Relaxed structures from a DFT study of one In atom on free-standing monolayer 1H-MoS2 with two neighbouring S vacancies in the upper face

They can include metastable forms and reference structures, such as a clean host or a free molecule. Learned potentials proposed many of the starting structures, and made any amorphous part.

A slab (InMo27S52, net moment 1 μB), relaxed in r2SCAN+rVV10:
80
Lattice="14.2758 8.2421 0 -14.2758 8.2421 0 0 0 17" pbc="T T F"
S -0.822 1.362 6.272
S 2.378 1.416 6.311
S 0.769 15.082 6.268
S -5.562 4.125 6.444
S -2.411 4.115 6.378
S 0.797 4.133 6.354
S -10.312 6.877 6.362
S -7.151 6.885 6.448
S -3.986 6.876 6.447
S -0.807 6.886 6.417
S 2.386 6.869 6.438
S 11.94 6.893 6.362
S -2.4 9.62 6.442
S 0.787 9.611 6.426
S 3.973 9.605 6.445
S 10.317 9.637 6.399
S -0.819 12.339 6.366
S 2.391 12.333 6.358
S 5.557 12.359 6.429
S 3.971 4.123 6.45
S 7.139 4.131 6.472
S 5.563 6.868 6.469
S 8.744 6.882 6.457
S -8.74 9.635 6.453
S -5.566 9.631 6.469
S 7.147 9.616 6.455
S -3.965 12.38 6.451
Mo 0.72 2.251 7.83
Mo -12.006 7.829 7.8
Mo 0.779 13.282 7.843
Mo -0.707 16.073 7.821
Mo -2.317 2.273 7.892
Mo -0.803 5.013 7.929
Mo 3.93 13.29 7.937
Mo 3.909 2.278 7.982
Mo -7.152 5.046 7.996
Mo -3.966 5.028 7.986
Mo 2.361 5.019 7.975
Mo 5.545 5.036 8.024
Mo 8.741 5.055 8.017
Mo -8.765 7.797 7.98
Mo -5.567 7.79 8.014
Mo -2.388 7.786 7.993
Mo 0.786 7.78 7.983
Mo 3.963 7.782 8.01
Mo 7.157 7.793 8.018
Mo 10.38 7.818 7.967
Mo -7.157 10.54 8.025
Mo -3.964 10.549 8.011
Mo -0.796 10.541 7.975
Mo 2.37 10.538 7.973
Mo 5.551 10.538 8
Mo 8.744 10.539 7.998
Mo -2.332 13.322 7.958
S -10.476 6.903 9.444
S 2.147 1.287 9.469
S 0.727 4.016 9.463
S -2.329 4.055 9.492
S -0.797 6.832 9.52
S 2.357 6.846 9.546
S 12.092 6.986 9.472
S 0.787 9.62 9.532
S 10.425 9.633 9.506
S -3.915 12.409 9.547
S -0.746 12.435 9.498
S 2.326 12.433 9.484
S 5.51 12.391 9.53
S -5.552 4.128 9.551
S 3.921 4.099 9.552
S 7.142 4.134 9.578
S -7.182 6.878 9.552
S -3.965 6.857 9.554
S 5.555 6.876 9.573
S 8.79 6.903 9.551
S -8.785 9.611 9.553
S -5.556 9.626 9.572
S -2.369 9.626 9.551
S 3.95 9.632 9.551
S 7.154 9.632 9.563
In 0.964 15.046 10.732

A slab (InMo27S52, net moment 1 μB), relaxed in r2SCAN+rVV10:
80
Lattice="14.2758 8.2421 0 -14.2758 8.2421 0 0 0 17" pbc="T T F"
S -0.816 1.359 6.273
S -11.844 9.585 6.314
S 0.784 15.082 6.275
S -5.543 4.11 6.428
S -2.384 4.139 6.359
S 0.815 4.107 6.365
S -10.282 6.857 6.356
S -7.118 6.866 6.44
S -3.956 6.873 6.447
S -0.779 6.867 6.431
S 0.806 9.596 6.446
S 3.978 9.585 6.45
S 7.147 9.586 6.445
S 10.291 9.596 6.369
S 2.374 12.33 6.379
S 5.575 12.334 6.419
S -0.756 12.35 6.402
S -2.321 15.128 6.366
S 3.99 4.089 6.456
S 2.403 6.84 6.451
S 5.573 6.839 6.472
S 8.755 6.852 6.455
S -8.704 9.612 6.454
S -5.531 9.619 6.472
S -2.36 9.615 6.458
S -7.114 12.351 6.477
S -3.928 12.365 6.46
Mo 0.792 2.164 7.802
Mo -2.37 2.27 7.845
Mo -11.951 7.732 7.832
Mo -0.691 16.07 7.825
Mo -0.786 4.993 7.939
Mo 0.827 13.332 7.894
Mo 3.956 13.274 7.931
Mo -7.13 5.025 7.984
Mo -3.949 5.018 7.975
Mo 2.386 4.986 7.983
Mo 5.565 5.008 8.029
Mo -8.733 7.769 7.977
Mo -5.54 7.775 8.013
Mo -2.359 7.772 8.003
Mo 0.809 7.759 7.999
Mo 3.979 7.76 8.017
Mo 7.17 7.768 8.015
Mo 10.387 7.796 7.962
Mo -10.333 10.479 7.986
Mo -7.126 10.518 8.027
Mo -3.932 10.536 8.022
Mo -0.761 10.537 8.001
Mo 2.387 10.526 7.989
Mo 5.564 10.515 7.996
Mo 8.747 10.516 7.977
Mo -5.512 13.276 8.021
Mo -2.299 13.314 7.97
S 0.754 3.952 9.446
S -2.331 4.034 9.487
S -5.535 4.105 9.534
S -0.774 6.81 9.532
S -10.419 6.855 9.465
S -7.153 6.851 9.548
S -12.074 9.448 9.472
S 10.411 9.614 9.501
S -0.705 12.445 9.509
S 2.364 12.431 9.494
S 5.534 12.369 9.521
S -2.163 15.213 9.475
S 3.945 4.062 9.556
S -3.944 6.839 9.553
S 2.381 6.817 9.555
S 5.574 6.851 9.576
S 8.805 6.881 9.551
S -8.75 9.58 9.556
S -5.528 9.606 9.576
S -2.342 9.613 9.566
S 0.815 9.604 9.554
S 3.972 9.614 9.557
S 7.167 9.612 9.554
S -7.109 12.352 9.582
S -3.887 12.395 9.555
In -0.74 1.548 10.727

A slab (InMo27S52, net moment 1 μB), relaxed in r2SCAN+rVV10:
80
Lattice="14.2758 8.2421 0 -14.2758 8.2421 0 0 0 17" pbc="T T F"
In 13.504 7.798 5.757
S -0.8 1.387 7.936
S 0.799 15.1 7.938
S 2.431 1.403 7.959
S -2.4 4.12 8.045
S 0.816 4.136 8.019
S -10.286 6.881 8.019
S 11.904 6.874 8
S 10.296 9.638 8.047
S -0.78 12.342 8.049
S 2.367 12.348 8.046
S -5.557 4.127 8.11
S 3.986 4.125 8.114
S 7.146 4.126 8.139
S -7.128 6.877 8.114
S -3.968 6.875 8.121
S -0.793 6.877 8.098
S 2.391 6.872 8.115
S 5.558 6.869 8.139
S 8.725 6.873 8.116
S -8.71 9.632 8.114
S -5.548 9.622 8.139
S -2.38 9.616 8.121
S 0.795 9.609 8.11
S 3.969 9.611 8.121
S 7.137 9.616 8.121
S -3.961 12.363 8.116
S 5.558 12.359 8.098
Mo -2.344 2.247 9.538
Mo 0.794 2.222 9.465
Mo -11.953 7.816 9.466
Mo 13.512 7.804 9.463
Mo 0.776 13.334 9.54
Mo 3.937 2.273 9.639
Mo -0.792 4.997 9.602
Mo 2.374 5.016 9.642
Mo -8.744 7.79 9.642
Mo 10.364 7.816 9.615
Mo -2.326 13.311 9.616
Mo 3.932 13.301 9.602
Mo -7.144 5.043 9.664
Mo -3.957 5.023 9.653
Mo 5.554 5.034 9.691
Mo 8.747 5.051 9.68
Mo -5.551 7.784 9.686
Mo -2.373 7.78 9.672
Mo 0.796 7.776 9.664
Mo 3.965 7.785 9.686
Mo 7.153 7.792 9.683
Mo -7.139 10.535 9.691
Mo -3.951 10.542 9.684
Mo -0.782 10.546 9.658
Mo 2.371 10.547 9.654
Mo 5.551 10.54 9.672
Mo 8.741 10.535 9.657
S 2.191 1.265 11.125
S 0.752 3.979 11.115
S -10.452 6.903 11.116
S 12.084 6.978 11.132
S -2.325 4.024 11.152
S -5.544 4.12 11.216
S 3.933 4.09 11.217
S 7.153 4.13 11.243
S -3.951 6.847 11.228
S -0.785 6.815 11.197
S 2.366 6.839 11.223
S -7.17 6.872 11.223
S 5.559 6.873 11.243
S 8.791 6.9 11.211
S -8.767 9.604 11.217
S -5.544 9.62 11.243
S -2.357 9.625 11.229
S 0.796 9.624 11.216
S 3.954 9.639 11.229
S 7.156 9.631 11.229
S 10.42 9.615 11.169
S -3.905 12.407 11.211
S 5.509 12.397 11.197
S -0.739 12.46 11.17
S 2.323 12.459 11.153

A slab (InMo27S52, net moment 1 μB), relaxed in r2SCAN+rVV10:
80
Lattice="14.2758 8.2421 0 -14.2758 8.2421 0 0 0 17" pbc="T T F"
In 0.733 0.423 5.737
S -0.814 1.363 7.962
S 0.804 4.131 8.036
S -10.294 6.871 8.036
S 11.917 6.88 8.02
S -11.858 9.635 7.984
S 0.772 15.099 7.965
S -5.561 4.12 8.13
S -2.407 4.117 8.065
S 3.983 4.124 8.131
S -7.134 6.873 8.133
S -3.973 6.874 8.14
S -0.8 6.876 8.118
S 2.386 6.867 8.134
S 8.73 6.87 8.138
S -8.711 9.628 8.131
S -2.383 9.618 8.143
S 0.788 9.608 8.132
S 3.966 9.605 8.141
S 7.137 9.61 8.142
S 10.295 9.628 8.074
S -0.787 12.344 8.077
S 2.361 12.341 8.067
S -3.959 12.367 8.138
S 5.556 12.352 8.118
S 7.145 4.124 8.157
S 5.557 6.866 8.158
S -5.549 9.622 8.158
Mo 0.776 2.221 9.486
Mo -11.96 7.797 9.488
Mo 13.499 7.796 9.496
Mo -2.348 2.248 9.562
Mo -0.8 4.995 9.621
Mo 10.368 7.806 9.641
Mo -2.33 13.318 9.642
Mo 0.777 13.33 9.566
Mo 3.928 13.293 9.622
Mo -7.148 5.039 9.683
Mo -3.962 5.022 9.672
Mo 2.368 5.01 9.659
Mo 5.55 5.03 9.708
Mo 8.744 5.048 9.702
Mo -8.751 7.786 9.659
Mo -5.556 7.782 9.704
Mo -2.378 7.78 9.692
Mo 0.79 7.773 9.684
Mo 3.961 7.779 9.704
Mo 7.153 7.787 9.704
Mo -10.34 10.513 9.657
Mo -7.143 10.532 9.708
Mo -3.955 10.543 9.705
Mo -0.786 10.545 9.682
Mo 2.368 10.541 9.674
Mo 5.548 10.533 9.691
Mo 8.739 10.53 9.68
S 0.743 3.976 11.134
S -10.456 6.894 11.136
S -12.09 9.501 11.141
S -2.333 4.026 11.173
S -5.548 4.118 11.236
S 3.929 4.084 11.235
S -3.958 6.846 11.247
S -0.792 6.813 11.217
S 2.362 6.832 11.24
S -7.176 6.869 11.24
S 8.788 6.895 11.234
S 12.075 6.972 11.169
S -8.772 9.601 11.235
S 0.793 9.619 11.238
S 3.951 9.631 11.248
S 10.418 9.613 11.193
S -3.91 12.405 11.235
S 5.507 12.39 11.216
S -0.74 12.458 11.195
S 2.323 12.451 11.175
S 7.148 4.126 11.263
S 5.556 6.868 11.262
S -5.549 9.618 11.262
S -2.362 9.623 11.251
S 7.153 9.625 11.25

A slab (InMo27S52, net moment 1 μB), relaxed in r2SCAN+rVV10:
80
Lattice="14.2758 8.2421 0 -14.2758 8.2421 0 0 0 17" pbc="T T F"
S -0.794 1.963 6.579
S -2.638 14.889 6.919
S 10.202 9.681 7.046
S 2.388 1.404 7.136
S 0.85 4.255 7.129
S -2.469 4.35 7.05
S 2.521 12.231 7.08
S -0.845 12.26 7.15
S -5.586 4.18 7.198
S 8.639 6.845 7.194
S -10.26 6.86 7.161
S -0.809 6.962 7.217
S 4.007 9.546 7.235
S 7.109 9.603 7.211
S -4.034 12.299 7.249
S 5.584 12.353 7.22
S 3.967 4.118 7.279
S 7.106 4.11 7.297
S 5.535 6.832 7.276
S -7.138 6.906 7.261
S 2.389 6.878 7.265
S -4.005 6.965 7.255
S -8.744 9.636 7.287
S -5.589 9.637 7.307
S -2.398 9.631 7.284
S 0.787 9.597 7.251
S 0.786 15.008 7.354
In 13.078 8.327 7.945
Mo 0.693 2.368 8.521
Mo -2.408 2.486 8.451
Mo 10.28 7.838 8.62
Mo 0.892 13.039 8.593
Mo -3.987 5.1 8.749
Mo -0.817 5.081 8.685
Mo -11.857 7.794 8.675
Mo 8.72 10.561 8.712
Mo -2.4 13.252 8.717
Mo 3.969 13.262 8.731
Mo 3.897 2.278 8.804
Mo 2.36 5.04 8.804
Mo 8.718 5.048 8.812
Mo -7.141 5.056 8.788
Mo -8.744 7.781 8.803
Mo -5.577 7.809 8.849
Mo -2.394 7.811 8.824
Mo 0.789 7.786 8.81
Mo 3.973 7.762 8.833
Mo 7.13 7.785 8.796
Mo -0.787 10.54 8.815
Mo 2.428 10.473 8.763
Mo 5.563 10.519 8.786
Mo 5.533 5.027 8.855
Mo -7.172 10.539 8.866
Mo -3.984 10.537 8.853
Mo 0.108 15.079 9.71
S 10.459 9.684 10.13
S 2.094 1.318 10.247
S 0.678 4.027 10.232
S -2.353 4.085 10.205
S 11.992 6.931 10.164
S -5.539 4.12 10.31
S -0.803 6.837 10.335
S -10.408 6.854 10.302
S 8.796 6.94 10.298
S 7.184 9.638 10.325
S 2.406 12.335 10.276
S 5.54 12.371 10.322
S -0.735 12.508 10.336
S 3.905 4.089 10.386
S 7.138 4.143 10.406
S 2.357 6.848 10.38
S -7.175 6.862 10.379
S -3.974 6.867 10.375
S 5.568 6.872 10.393
S -8.805 9.599 10.383
S -5.575 9.63 10.421
S -2.365 9.635 10.395
S 0.819 9.619 10.352
S 3.992 9.606 10.364
S -3.941 12.406 10.356
